Relaxed crystal structures

Li2BeO2 (I-42d), relaxed in r2SCAN:
{"group": "I-42d", "cell": {"a": 4.47, "c": 7.306}, "sites": [["Be", "4a", 0, 0, 0], ["O", "8d", 0.1857, 0.25, 0.125], ["Li", "8d", 0.6094, 0.25, 0.125]]}

Li2TiO3 (Immm), relaxed in r2SCAN:
{"group": "Immm", "cell": {"a": 2.915, "b": 8.906, "c": 3.945}, "sites": [["Ti", "2a", 0, 0, 0], ["Li", "4g", 0, 0.3294, 0], ["O", "2c", 0.5, 0.5, 0], ["O", "4h", 0, 0.3517, 0.5]]}
